Relaxed structures: Ga on InGaP2(001)

The contact is strained to fit the semiconductor's face, in one or more orientations, and the learned potential PET-MAD chose the terminations. DFT then relaxed each cell, with the semiconductor's middle held.

A periodic cell with two interfaces (Ga78In26P40), relaxed in r2SCAN:
144
Lattice="4.002 8.0041 0 -8.0041 4.002 0 -2.1971 -4.2701 40.0225" pbc="T T T"
P -6.003 4.002 0
P -2.001 4.002 0
P 2.001 4.002 0
P -2.001 8.004 0
P 2.001 8.004 0
In -2.001 2.001 1.549
In -6.003 6.003 1.549
In -2.001 6.003 1.549
In 2.001 6.003 1.549
In -2.001 10.005 1.549
P -4.002 2.001 3.098
P 0 2.001 3.098
P -4.002 6.003 3.098
P 0 6.003 3.098
P -4.002 10.005 3.098
Ga -8.004 4.002 4.406
Ga -4.002 4.002 4.406
Ga 0 4.002 4.406
Ga -4.002 8.004 4.406
Ga 0 8.004 4.406
P -6.002 3.997 5.702
P -1.997 4 5.715
P -6.005 8.002 5.712
P -2.002 7.995 5.716
P 1.998 8.009 5.702
In 1.988 6.011 7.247
In -1.989 1.995 7.262
In -6.009 5.992 7.251
In -2.004 5.995 7.277
In -1.995 10.004 7.253
P -3.993 2.01 8.804
P 0.008 1.963 8.818
P -4.023 5.975 8.812
P 0.006 6.012 8.822
P -4.009 10.022 8.779
Ga -4.027 8.014 10.043
Ga -4.018 3.983 10.147
Ga 0.009 3.978 10.086
Ga 0.027 8.031 10.12
Ga -7.985 3.971 10.152
P -2.044 8.034 11.347
P -1.982 4.039 11.418
P -5.995 7.976 11.379
P -1.975 0.058 11.462
P -5.999 3.86 11.514
Ga -1.918 6.059 12.579
Ga -6.122 1.87 12.838
In 1.804 5.984 12.929
In -5.994 5.979 12.964
In -1.962 2.07 13.118
Ga -4.315 1.53 14.582
Ga -3.96 9.916 14.618
In -3.569 5.829 14.754
In -0.438 6.57 14.783
Ga 0.186 2.459 14.907
In 1.803 4.673 15.92
Ga -0.309 0.254 16.131
Ga -1.247 4.235 16.141
Ga -2.667 8.016 16.227
Ga -3.866 3.418 16.319
Ga -2.838 0.33 16.384
Ga -5.882 5.353 16.436
Ga -6.337 2.559 16.571
Ga -1.875 7.139 18.5
Ga 0.137 0.925 18.634
Ga -1.453 4.437 18.622
Ga 2.188 5.032 18.616
Ga -5.516 6.325 18.73
Ga -3.517 0.385 18.766
Ga -7.438 2.3 18.815
Ga -3.823 3.086 18.798
Ga -1.804 2.051 20.124
Ga 0.525 3.344 20.117
Ga -3.429 5.42 20.131
Ga 0.153 6.066 20.128
Ga -1.489 -0.684 20.199
Ga -3.83 8.034 20.197
Ga -5.424 1.379 20.267
Ga -5.843 4.058 20.256
Ga -2.451 2.402 22.52
Ga 1.198 3.088 22.533
Ga -0.47 6.396 22.545
Ga -0.759 -0.964 22.59
Ga -6.44 4.382 22.643
Ga -2.914 5.059 22.568
Ga -4.46 8.346 22.62
Ga -4.833 1.036 22.655
Ga -2.785 0.002 23.942
Ga -0.461 1.424 24.011
Ga -0.82 4.075 23.973
Ga -4.464 3.268 24.087
Ga 1.516 5.31 24.082
Ga -2.524 7.279 24.11
Ga -6.855 2 24.17
Ga -4.913 5.976 24.192
Ga -3.436 3.17 26.349
Ga -2.734 0.41 26.404
Ga -1.208 4.502 26.409
Ga -2.034 -2.416 26.534
Ga -0.479 1.728 26.519
Ga -5.757 5.76 26.584
Ga -2.502 7.122 26.618
Ga -7.319 1.882 26.662
Ga -4.896 1.249 27.589
Ga -4.178 -1.379 27.798
Ga 0.626 3.642 28.057
Ga -4.617 7.699 28.153
Ga -7.646 3.907 28.257
Ga -4.857 3.952 28.263
In -8.185 1.708 30.052
In -4.28 1.749 30.123
In -0.098 1.861 30.113
In -0.147 5.601 30.191
In -4.216 5.737 30.166
P -2.195 1.769 31.592
P -2.145 -2.263 31.706
P -6.237 1.732 31.722
P -2.185 5.724 31.693
P -6.184 5.767 31.776
Ga -6.182 -0.268 33.011
Ga -2.194 -0.236 32.96
Ga -6.218 3.739 33.025
Ga -2.215 3.725 32.992
Ga 1.825 3.756 33.049
P -8.176 -0.27 34.325
P -4.178 -0.261 34.295
P -0.22 -0.259 34.306
P -4.203 3.727 34.309
P -0.208 3.739 34.306
In -4.198 -2.269 35.858
In -8.2 1.733 35.858
In -4.198 1.733 35.858
In -0.196 1.733 35.858
In -4.198 5.735 35.858
P -2.197 -2.269 37.407
P -6.199 1.733 37.407
P -2.197 1.733 37.407
P -6.199 5.735 37.407
P -2.197 5.735 37.407
Ga -6.199 -0.268 38.715
Ga -2.197 -0.268 38.715
Ga -6.199 3.734 38.715
Ga -2.197 3.734 38.715
Ga 1.805 3.734 38.715

A periodic cell with two interfaces (Ga81In20P40), relaxed in r2SCAN:
141
Lattice="4.002 8.0041 0 -8.0041 4.002 0 1.5999 0.6551 38.2715" pbc="T T T"
P -6.003 4.002 0
P -2.001 4.002 0
P 2.001 4.002 0
P -2.001 8.004 0
P 2.001 8.004 0
In -2.001 2.001 1.549
In -6.003 6.003 1.549
In -2.001 6.003 1.549
In 2.001 6.003 1.549
In -2.001 10.005 1.549
P 0 2.001 3.098
P -4.002 6.003 3.098
P 0 6.003 3.098
P -4.002 10.005 3.098
P 0 10.005 3.098
Ga -4.002 4.002 4.406
Ga 0 4.002 4.406
Ga -4.002 8.004 4.406
Ga 0 8.004 4.406
Ga 4.002 8.004 4.406
P -6.002 3.994 5.715
P -2.003 4.013 5.718
P 1.999 3.99 5.717
P -1.999 8.008 5.716
P 1.998 8.013 5.709
In 1.987 6.006 7.24
In -2.005 2.009 7.258
In -6.011 5.987 7.268
In -2.01 6.016 7.273
In -1.984 10.003 7.273
P -0.016 2.014 8.818
P -4.014 5.979 8.831
P 0.004 6.033 8.817
P -4.015 10.007 8.779
P 0.018 10.005 8.845
Ga -0.017 4.033 10.103
Ga -4.036 8.012 10.075
Ga 3.99 7.993 10.084
Ga -3.981 3.988 10.17
Ga 0.003 8.015 10.16
P -6.043 4.039 11.41
P 1.97 4.057 11.433
P -2.065 8.013 11.39
P -1.946 4.013 11.521
P 2.054 8 11.518
Ga -6.059 6.064 12.689
Ga -2.038 10.046 12.696
Ga -1.712 2.009 12.828
Ga -1.984 6.072 12.806
Ga 1.983 5.994 12.866
Ga -0.03 9.476 13.958
Ga -4.104 5.644 14.158
Ga -0.222 7.013 14.379
Ga -3.905 9.482 14.404
Ga 0.392 1.889 14.571
Ga 1.55 5.5 15.441
Ga -2.678 7.506 15.418
Ga -2.041 1.962 15.454
Ga -4.301 3.495 15.541
Ga -3.05 11.647 15.579
Ga 0.087 3.717 16.456
Ga 1.988 7.839 16.712
Ga -3.969 5.778 16.82
Ga -1.803 9.706 16.848
Ga -0.566 7.38 17.096
Ga -4.473 9.673 17.235
Ga -6.501 5.69 17.267
Ga -2.402 3.745 17.384
Ga 3.951 8.177 18.535
Ga 1.929 4.187 18.576
Ga -2.08 6.196 18.672
Ga 0.042 10.295 18.756
Ga -0.633 4.034 19.235
Ga 1.319 8.061 19.256
Ga -2.603 10.051 19.348
Ga -4.678 6.115 19.399
Ga 1.253 5.935 20.549
Ga -0.682 1.932 20.579
Ga -2.751 7.899 20.604
Ga -4.69 3.951 20.656
Ga -3.35 11.816 21.103
Ga 2.642 3.875 21.248
Ga -1.325 5.681 21.265
Ga 0.601 9.708 21.295
Ga 3.022 6.637 22.574
Ga -1.037 8.211 22.61
Ga -3.013 4.458 22.716
Ga 0.973 2.677 22.759
Ga -1.62 2.218 23.079
Ga -5.739 4.274 23.087
Ga 0.53 6.154 23.176
Ga -3.627 8.309 23.202
Ga -0.862 10.185 24.339
Ga -4.798 6.333 24.388
Ga -1.854 6.037 24.563
Ga 2.169 8.196 24.726
Ga -3.529 10.588 24.747
Ga 1.283 4.447 24.893
Ga -0.295 2.419 25.323
Ga -2.932 3.57 25.437
Ga -2.273 8.308 25.664
Ga 0.206 8.739 26.37
Ga -4.997 4.855 26.524
Ga -4.722 8.652 26.482
Ga -0.762 4.603 26.589
Ga 4.468 8.407 26.595
In -0.407 6.722 28.251
In -0.35 10.71 28.282
In -0.405 2.545 28.419
In 3.583 6.626 28.431
In -4.431 6.696 28.408
P -2.38 6.688 29.904
P 1.548 6.66 29.935
P -2.355 10.625 29.92
P -2.42 2.648 29.959
P 1.588 2.666 29.994
Ga -6.395 4.633 31.244
Ga -2.387 4.678 31.228
Ga 1.581 4.671 31.271
Ga -2.386 8.656 31.251
Ga 1.581 8.655 31.262
P -4.39 4.658 32.548
P -0.413 4.665 32.57
P -4.399 8.662 32.553
P -0.405 8.654 32.576
P 3.6 8.651 32.55
In -0.401 2.656 34.107
In -4.403 6.658 34.107
In -0.401 6.658 34.107
In 3.601 6.658 34.107
In -0.401 10.66 34.107
P -2.402 2.656 35.656
P 1.6 2.656 35.656
P -2.402 6.658 35.656
P 1.6 6.658 35.656
P -2.402 10.66 35.656
Ga -6.404 4.657 36.964
Ga -2.402 4.657 36.964
Ga 1.6 4.657 36.964
Ga -2.402 8.659 36.964
Ga 1.6 8.659 36.964
